Relaxed surfaces of BeSiP2 (Pna21)

Miller indices refer to the conventional cell with roughly a = 6.2 Å, b = 7.2 Å, c = 6.0 Å. A slab's termination, or an adsorbate's site, needn't be the most stable one. Unless it was free, the lattice is the bulk crystal's, which may come from another functional.

A (010) slab (8 Be, 16 P and 8 Si atoms), relaxed in r2SCAN:
32
Lattice="5.9564 0 0 0 6.2275 0 0 0 26.4341" pbc="T T F"
P 2.196 3.507 6.718
P 5.179 5.713 6.834
Be 0.215 3.875 7.262
Si 3.083 5.324 7.35
Be 2.96 2.643 8.621
P 5.148 2.616 8.649
Si 5.911 0.491 8.693
P 2.226 0.59 8.738
P 2.248 3.663 10.443
Si 5.934 3.637 10.511
Be 2.957 5.724 10.526
P 5.142 5.746 10.577
P 2.164 0.527 12.269
Be 5.937 0.549 12.318
Si 2.955 2.634 12.313
P 5.223 2.594 12.367
Be 5.937 3.662 14.116
Si 2.955 5.747 14.121
P 5.223 5.708 14.067
P 2.164 3.641 14.165
Si 5.934 0.524 15.923
Be 2.957 2.611 15.908
P 5.142 2.632 15.857
P 2.248 0.549 15.991
Si 5.911 3.604 17.741
P 2.226 3.703 17.696
P 5.148 5.73 17.785
Be 2.96 5.757 17.814
Si 3.083 2.211 19.084
Be 0.215 0.761 19.172
P 5.179 2.599 19.6
P 2.196 0.393 19.716

A (100) slab (8 Be, 16 P and 8 Si atoms), relaxed in r2SCAN:
32
Lattice="5.9564 0 0 0 7.2052 0 0 0 24.1283" pbc="T T F"
P 5.236 6.367 6.672
P 5.228 2.659 6.866
Be 3.272 6.325 7.26
Si 3.165 2.732 7.381
Si 5.829 4.615 7.828
P 2.13 0.844 7.874
Be 5.865 0.814 7.887
P 2.178 4.605 7.882
Si 2.956 0.881 10.018
P 5.22 0.938 9.978
P 5.15 4.438 9.999
Be 2.976 4.485 9.983
P 2.155 2.737 10.994
Be 5.929 2.694 11.029
P 2.232 6.227 11.042
Si 5.913 6.282 11.02
P 5.21 2.625 13.086
Si 2.935 2.679 13.109
Be 2.951 6.296 13.099
P 5.134 6.34 13.134
P 2.172 0.836 14.129
Be 5.954 0.882 14.146
P 2.242 4.541 14.15
Si 5.934 4.484 14.11
P 5.156 1.002 16.246
Be 2.887 4.416 16.241
Si 2.851 1.013 16.301
P 5.109 4.447 16.255
Si 0.187 6.334 16.747
Be 0.294 2.722 16.868
P 2.25 6.262 17.262
P 2.258 2.764 17.456

A (120) slab (16 Be, 32 P and 16 Si atoms), relaxed in r2SCAN:
64
Lattice="5.9564 0 0 0 14.3889 0 0 0 24.2237" pbc="T T F"
P 2.256 1.801 6.811
P 2.309 5.38 6.84
P 2.243 8.958 6.763
P 2.213 12.561 6.767
Be 0.268 8.982 7.305
Be 0.208 12.565 7.344
Si 0.204 1.793 7.414
Si 0.291 5.406 7.356
Be 2.866 3.592 7.903
P 5.068 3.609 7.943
Be 2.886 7.233 7.858
P 5.114 7.233 7.886
Si 2.88 10.72 7.895
P 5.195 10.767 7.896
Si 2.858 14.331 7.935
P 5.155 14.323 7.959
P 2.153 3.596 9.976
P 2.248 7.242 9.976
Si 5.94 7.2 10.023
Si 5.954 10.762 10.032
Be 5.931 3.602 10.067
P 2.257 10.78 10.084
P 2.157 14.325 10.083
Be 5.937 14.371 10.074
P 5.205 1.795 11.014
P 5.132 12.609 11.04
Si 2.934 1.796 11.072
Si 2.935 5.411 11.07
P 5.207 5.356 11.09
Be 2.95 8.98 11.064
P 5.133 8.98 11.129
Be 2.949 12.557 11.077
Be 5.927 5.397 13.147
P 2.154 8.974 13.095
P 2.229 12.597 13.134
P 2.227 1.77 13.21
Si 5.912 1.769 13.152
P 2.154 5.345 13.184
Be 5.928 8.973 13.159
Si 5.913 12.542 13.154
P 5.135 3.629 14.14
P 5.235 7.174 14.14
Be 2.959 3.583 14.15
Si 2.976 7.192 14.191
P 5.226 10.712 14.248
Si 2.961 10.753 14.201
Be 2.953 14.352 14.157
P 5.131 14.358 14.247
P 2.176 3.631 16.264
Si 5.836 3.623 16.289
P 2.217 7.186 16.328
Si 5.858 7.234 16.328
P 2.136 10.721 16.338
P 2.09 14.345 16.28
Be 5.844 14.362 16.321
Be 5.864 10.721 16.365
Si 3.183 1.772 16.81
Be 3.186 5.388 16.88
Be 3.246 8.972 16.919
Si 3.269 12.548 16.867
P 5.234 1.764 17.413
P 5.287 12.574 17.384
P 5.191 5.393 17.456
P 5.221 8.995 17.461

A (110) slab (12 Be, 24 P and 12 Si atoms), relaxed in r2SCAN with the first 16 atoms held:
48
Lattice="5.9564 0 0 0 9.5235 0 0 0 27.1068" pbc="T T F"
P 2.185 1.626 11.577
Be 0.001 1.684 11.572
Be 2.979 9.154 11.94
P 5.163 9.212 11.935
Be 0.001 5.088 12.745
P 2.185 5.101 12.688
Si 2.976 3.044 13.135
P 5.244 3.065 13.085
P 2.266 8.525 13.892
Si 5.954 8.473 13.906
Si 2.976 6.437 14.317
P 5.244 6.385 14.331
P 2.266 2.321 15.139
Si 5.954 2.342 15.089
Be 2.979 0.299 15.479
P 5.163 0.285 15.535
P 2.174 7.094 6.824
P 5.196 5.015 7.099
Be 0.13 6.889 7.285
Be 3.184 5.429 7.563
P 2.2 1.046 7.902
Si 2.884 8.486 8.369
P 5.204 8.507 8.379
Be 0.184 0.883 8.452
Si 5.917 4.436 9.076
P 2.252 4.428 9.2
Si 2.951 2.326 9.554
P 5.222 2.355 9.641
Si 0.002 7.767 10.382
P 2.271 7.778 10.452
P 5.174 5.711 10.829
Be 2.985 5.754 10.757
Be 0.002 5.734 16.272
P 2.181 5.689 16.299
Be 2.98 3.694 16.644
P 5.159 3.746 16.669
P 2.146 9.127 17.394
Be 5.934 9.195 17.462
P 5.213 7.184 17.784
Si 2.952 7.079 17.879
Si 3.159 1.057 18.683
P 2.206 3.034 18.658
Si 5.883 2.979 18.658
P 5.262 0.877 19.152
Si 0.156 6.045 19.416
Be 3.166 4.538 19.762
P 2.249 6.445 19.914
P 5.183 4.305 20.342

A (110) slab (12 Be, 24 P and 12 Si atoms), relaxed in r2SCAN with the first 16 atoms held:
48
Lattice="5.9564 0 0 0 9.5235 0 0 0 27.1068" pbc="T T F"
P 2.185 1.626 11.577
Be 0.001 1.684 11.572
Be 2.979 9.154 11.94
P 5.163 9.212 11.935
Be 0.001 5.088 12.745
P 2.185 5.101 12.688
Si 2.976 3.044 13.135
P 5.244 3.065 13.085
P 2.266 8.525 13.892
Si 5.954 8.473 13.906
Si 2.976 6.437 14.317
P 5.244 6.385 14.331
P 2.266 2.321 15.139
Si 5.954 2.342 15.089
Be 2.979 0.299 15.479
P 5.163 0.285 15.535
P 2.174 7.083 6.843
P 5.215 5.001 7.095
Be 0.127 6.892 7.285
Be 3.213 5.423 7.56
P 2.204 1.046 7.9
Si 2.891 8.49 8.377
P 5.204 8.509 8.38
Be 0.19 0.883 8.451
Si 5.927 4.436 9.078
P 2.259 4.429 9.199
Si 2.956 2.325 9.555
P 5.227 2.353 9.641
Si 0.004 7.767 10.384
P 2.272 7.775 10.455
P 5.175 5.712 10.829
Be 2.99 5.753 10.759
Be 0 5.73 16.271
P 2.178 5.684 16.294
Be 2.977 3.689 16.647
P 5.157 3.743 16.668
P 2.152 9.146 17.391
Be 5.943 9.204 17.464
P 5.198 7.194 17.783
Si 2.933 7.093 17.863
P 2.213 3.018 18.648
Si 5.891 2.967 18.653
Si 3.13 1.016 18.797
P 5.272 0.88 19.158
Si 0.149 6.024 19.379
Be 3.15 4.528 19.75
P 2.228 6.433 19.894
P 5.169 4.308 20.332

A (210) slab (16 Be, 32 P and 16 Si atoms), relaxed in r2SCAN with the first 24 atoms held:
64
Lattice="5.9564 0 0 0 15.6985 0 0 0 24.7034" pbc="T T F"
Si 2.976 12.183 10.432
P 5.244 12.218 10.391
P 2.185 14.279 10.624
Be 0.001 14.249 10.674
Be 2.979 2.671 11.127
P 5.163 2.728 11.14
Be 0.001 4.74 11.391
P 2.185 4.683 11.379
Be 2.979 8.861 11.844
P 5.163 8.831 11.894
P 2.266 10.892 12.127
Si 5.954 10.927 12.086
P 5.244 15.01 12.577
Si 2.976 15.065 12.579
Si 5.954 1.431 12.798
P 2.266 1.485 12.8
P 5.244 5.604 13.249
Si 2.976 5.569 13.29
Be 0.001 7.635 13.532
P 2.185 7.665 13.482
Be 2.979 11.755 13.985
P 5.163 11.812 13.998
Be 0.001 13.825 14.249
P 2.185 13.768 14.237
P 5.211 12.462 6.724
P 2.23 14.765 6.935
Si 3.143 12.832 7.335
P 5.202 3.114 7.486
Si 0.151 14.297 7.451
P 2.176 5.257 7.711
Si 3.113 3.337 8.069
P 5.256 9.264 8.06
Be 0.145 4.91 8.207
P 2.146 11.259 8.502
Be 5.89 11.258 8.543
Be 3.284 9.427 8.631
Be 2.965 15.407 8.95
P 5.128 15.463 9.028
P 2.227 1.725 9.238
Si 5.922 1.874 9.211
Si 2.962 6.001 9.719
P 5.225 6.009 9.74
P 2.244 8.112 9.926
Si 5.912 8.171 9.854
P 5.158 2.251 14.736
Be 2.963 2.221 14.767
P 2.255 4.268 14.979
Si 5.922 4.374 15.036
P 5.223 8.373 15.447
Si 2.933 8.328 15.54
P 2.241 10.49 15.602
Si 5.933 10.48 15.668
Be 0.274 0.911 16.004
P 5.159 14.78 16.125
Si 2.86 14.814 16.155
P 2.25 1.173 16.496
Be 3.139 5.473 16.523
Be 0.232 6.944 16.722
P 5.173 5.125 16.948
Be 3.12 11.619 17.129
Si 0.141 13.172 17.249
P 2.236 7.211 17.274
P 5.145 11.259 17.646
P 2.212 13.409 17.809

A (320) slab (24 Be, 48 P and 24 Si atoms), relaxed in r2SCAN with the first 48 atoms held:
96
Lattice="5.9564 0 0 0 24.9472 0 0 0 24.5992" pbc="T T F"
Be 2.979 0.5 10.492
P 5.163 0.476 10.545
P 2.266 2.55 10.54
Si 5.954 2.58 10.495
Si 2.976 6.747 10.511
P 5.244 6.693 10.515
Si 5.954 8.823 10.491
P 2.266 8.877 10.487
Si 2.976 12.99 10.507
P 5.244 13.021 10.462
Be 0.001 15.071 10.51
P 2.185 15.095 10.457
Be 2.979 19.216 10.488
P 5.163 19.274 10.494
P 2.185 21.244 10.508
Be 0.001 21.302 10.514
Be 2.979 3.621 12.287
P 5.163 3.679 12.293
P 2.185 5.649 12.306
Be 0.001 5.707 12.312
P 5.163 9.828 12.343
Be 2.979 9.852 12.29
P 2.266 11.902 12.338
Si 5.954 11.932 12.294
P 5.244 16.045 12.313
Si 2.976 16.099 12.309
P 2.266 18.229 12.286
Si 5.954 18.175 12.29
Si 2.976 22.342 12.306
P 5.244 22.373 12.261
Be 0.001 24.423 12.309
P 2.185 24.447 12.256
P 5.244 0.45 14.112
Si 2.976 0.504 14.108
P 2.266 2.634 14.085
Si 5.954 2.58 14.089
Si 2.976 6.747 14.104
P 5.244 6.778 14.059
Be 0.001 8.828 14.108
P 2.185 8.852 14.054
Be 2.979 12.973 14.085
P 5.163 13.031 14.091
P 2.185 15.001 14.105
Be 0.001 15.059 14.111
Be 2.979 19.204 14.089
P 5.163 19.18 14.142
P 2.266 21.254 14.137
Si 5.954 21.284 14.092
P 5.227 12.804 6.815
P 2.244 15.138 6.75
P 5.227 19.198 6.802
P 2.214 21.383 6.785
Si 0.163 14.723 7.297
Be 0.198 21.039 7.301
Si 3.161 13.261 7.368
Si 3.134 19.493 7.36
P 5.241 3.604 8.61
P 2.216 5.822 8.565
P 5.287 9.76 8.579
P 5.193 22.316 8.646
P 2.309 24.536 8.584
P 2.159 11.834 8.706
Be 2.973 16.011 8.665
P 5.137 16.071 8.732
P 2.241 18.054 8.731
Si 5.932 18.184 8.678
Si 2.907 22.375 8.699
Be 5.899 11.808 8.767
Be 0.192 5.472 9.095
Be 3.306 10.034 9.05
Si 0.245 24.206 9.082
Si 3.164 3.965 9.152
Be 3.204 3.831 15.537
Be 3.199 22.662 15.491
Be 0.278 24.076 15.504
Be 0.291 18.01 15.551
P 2.245 11.906 15.841
P 2.235 5.664 15.947
P 5.227 9.78 15.928
Si 5.937 11.898 15.905
P 5.167 16.215 15.869
Si 2.868 16.262 15.883
P 2.272 18.351 15.947
P 5.22 22.283 15.907
P 5.22 3.521 15.98
Si 5.879 5.668 15.951
Si 2.936 9.748 16.023
P 2.277 24.485 15.955
Be 3.127 13.204 17.226
Si 0.15 14.749 17.172
Be 3.136 7.038 17.332
Be 0.244 8.497 17.343
P 5.17 6.723 17.743
P 2.22 15.066 17.694
P 5.151 12.897 17.785
P 2.239 8.849 17.88

A (110) slab (24 Be, 48 P and 24 Si atoms), relaxed in r2SCAN:
96
Lattice="5.9564 0 0 0 19.0469 0 0 0 28.2235" pbc="T T F"
P 2.216 16.665 6.73
P 5.215 14.55 7.027
Be 0.212 16.416 7.231
Be 3.229 14.988 7.489
P 2.219 1.039 7.867
P 2.151 10.606 7.892
Si 2.899 17.973 8.335
P 5.205 18.013 8.341
Be 0.216 0.83 8.418
P 5.17 8.489 8.351
Be 0.121 10.422 8.479
Si 3.084 8.901 8.83
Si 5.904 14.02 9.012
P 2.249 4.438 9.135
P 2.233 14.008 9.124
Si 2.861 2.302 9.559
P 5.156 2.288 9.582
Si 2.946 11.948 9.566
P 5.208 11.932 9.616
Si 0.184 4.221 9.67
P 2.205 7.712 10.439
Si 5.898 7.815 10.36
Si 0.001 17.3 10.357
P 2.264 17.315 10.421
Be 2.982 15.29 10.741
Be 2.931 5.694 10.767
P 5.105 5.756 10.844
P 5.162 15.247 10.789
P 2.165 1.601 11.589
Be 5.948 1.652 11.606
P 2.163 11.172 11.554
Be 5.936 11.241 11.552
Be 2.954 9.192 11.943
P 5.136 9.227 11.933
P 5.143 18.719 11.924
Be 2.961 18.647 11.952
P 2.157 5.082 12.702
P 2.171 14.64 12.669
Be 5.944 14.633 12.707
Be 5.938 5.064 12.796
Si 2.947 3.012 13.146
P 5.216 3.053 13.099
Si 2.953 12.593 13.116
P 5.222 12.602 13.07
P 2.234 8.517 13.879
Si 5.92 8.481 13.903
P 2.255 18.047 13.912
Si 5.944 18 13.905
Si 2.942 6.429 14.321
P 5.212 6.393 14.344
P 5.233 15.91 14.311
Si 2.966 15.957 14.318
Si 5.931 2.316 15.107
P 2.237 11.857 15.125
Si 5.925 11.898 15.078
P 2.244 2.307 15.153
Be 2.959 9.845 15.427
Be 2.966 0.276 15.517
P 5.135 9.828 15.521
P 5.15 0.27 15.554
P 2.157 5.683 16.29
Be 5.932 5.718 16.281
P 2.165 15.237 16.299
Be 5.939 15.309 16.272
Be 2.969 13.258 16.617
P 5.143 13.308 16.634
Be 2.958 3.669 16.671
P 5.141 3.738 16.67
P 2.127 9.153 17.38
P 2.184 18.71 17.434
Be 5.909 9.216 17.456
Be 0.003 18.667 17.482
P 5.183 7.198 17.785
P 5.242 16.642 17.803
Si 2.92 7.095 17.864
Si 2.979 16.657 17.867
P 2.229 2.978 18.608
Si 3.163 10.688 18.554
P 2.178 12.621 18.641
Si 5.924 2.962 18.657
Si 5.839 12.608 18.664
P 5.211 0.901 19.1
P 5.227 10.472 19.089
Si 2.926 0.89 19.211
Si 0.106 6.009 19.394
Be 3.099 4.488 19.745
Be 3.195 14.079 19.805
P 2.192 6.42 19.872
P 2.227 15.943 19.883
Si 5.877 15.984 19.889
P 5.129 4.303 20.331
P 5.197 13.871 20.356
Be 0.25 18.969 20.734
Be 3.19 17.54 20.993
P 2.237 0.36 21.197
P 5.195 17.291 21.493

A (210) slab (32 Be, 64 P and 32 Si atoms), relaxed in r2SCAN:
128
Lattice="5.9564 0 0 0 31.3969 0 0 0 25.3764" pbc="T T F"
P 5.176 28.184 6.768
P 2.195 30.485 6.988
Si 3.113 28.56 7.396
P 5.182 3.085 7.531
P 5.165 18.795 7.519
Si 0.121 30.004 7.522
P 2.162 5.243 7.727
P 2.142 20.943 7.686
Si 3.095 3.334 8.11
P 5.218 9.261 8.073
Si 3.093 19.018 8.082
P 5.223 24.998 8.071
Be 0.132 4.894 8.229
Be 0.117 20.581 8.199
P 2.187 11.343 8.399
Be 3.219 9.536 8.63
P 2.119 26.986 8.57
Be 5.864 26.982 8.58
Be 3.253 25.154 8.656
Be 0.152 11.006 8.825
P 5.208 15.319 8.818
Be 2.939 31.104 9.014
P 5.105 31.148 9.116
P 2.154 17.411 9.194
Si 5.809 17.373 9.165
P 2.209 1.725 9.297
Si 5.902 1.865 9.266
Be 3.233 15.575 9.318
Si 2.957 6.022 9.73
Si 2.929 21.713 9.66
P 5.193 21.72 9.718
P 5.218 6.002 9.756
Si 5.912 8.169 9.826
Si 5.891 23.875 9.834
P 2.247 8.126 9.922
P 2.221 23.821 9.94
Si 2.933 12.101 10.31
P 5.221 12.217 10.359
P 5.201 27.917 10.441
Si 2.938 27.876 10.524
P 2.158 14.227 10.572
Be 5.917 14.267 10.559
P 2.141 29.969 10.683
Be 5.919 29.921 10.786
Be 2.958 18.374 11.074
P 5.136 18.424 11.081
Be 2.961 2.692 11.181
P 5.141 2.739 11.18
P 2.151 20.395 11.324
Be 5.922 20.439 11.344
P 2.171 4.7 11.385
Be 5.946 4.774 11.407
P 5.173 8.825 11.883
Be 2.986 8.86 11.857
Be 2.966 24.548 11.865
P 5.145 24.528 11.884
P 2.262 10.902 12.117
Si 5.946 10.925 12.057
Si 5.908 26.615 12.136
P 2.225 26.568 12.185
Si 2.95 15.028 12.511
P 5.22 14.988 12.532
P 5.202 30.734 12.648
Si 2.927 30.78 12.646
Si 5.905 17.113 12.73
P 2.224 17.159 12.728
P 2.242 1.507 12.844
Si 5.928 1.468 12.866
Si 2.93 21.278 13.24
P 5.203 21.325 13.191
Si 2.968 5.571 13.319
P 5.24 5.593 13.259
Be 0.007 7.635 13.519
P 2.194 7.67 13.493
Be 5.944 23.345 13.512
P 2.167 23.365 13.492
Be 2.968 11.722 13.969
P 5.149 11.796 13.991
Be 2.944 27.454 14.033
P 5.13 27.498 14.052
P 2.163 13.756 14.196
Be 5.94 13.804 14.195
P 2.158 29.468 14.295
Be 5.936 29.519 14.302
Be 2.941 17.971 14.59
P 5.119 17.924 14.693
Be 2.939 2.228 14.817
P 5.136 2.268 14.805
P 2.223 19.975 14.936
Si 5.916 20.016 14.852
P 2.242 4.279 15.017
Si 5.911 4.395 15.066
P 5.199 24.071 15.436
Si 2.934 8.327 15.55
P 5.225 8.37 15.455
Si 2.913 24.018 15.542
P 2.239 10.493 15.62
Si 5.935 10.474 15.647
P 2.215 26.172 15.659
Si 5.907 26.179 15.716
Be 0.255 0.92 16.058
Si 2.924 14.631 16.11
P 5.187 14.77 16.08
Si 2.831 30.519 16.211
P 5.132 30.482 16.182
P 2.127 16.745 16.26
Be 5.918 16.789 16.363
P 2.23 1.177 16.558
Be 3.131 5.49 16.552
Be 0.241 6.96 16.746
Be 0.275 22.739 16.72
Be 2.885 20.91 16.797
P 5.097 20.907 16.806
P 5.165 5.152 16.977
Be 3.111 11.601 17.147
Be 3.096 27.311 17.178
P 2.24 7.235 17.304
Si 0.117 13.161 17.267
P 2.245 22.894 17.305
Si 0.115 28.875 17.295
P 5.14 11.253 17.649
P 5.121 26.949 17.69
P 2.204 13.41 17.846
Si 3.099 17.888 17.854
P 2.187 29.097 17.857
Si 0.135 19.333 17.98
P 5.173 17.408 18.388
P 2.198 19.709 18.608
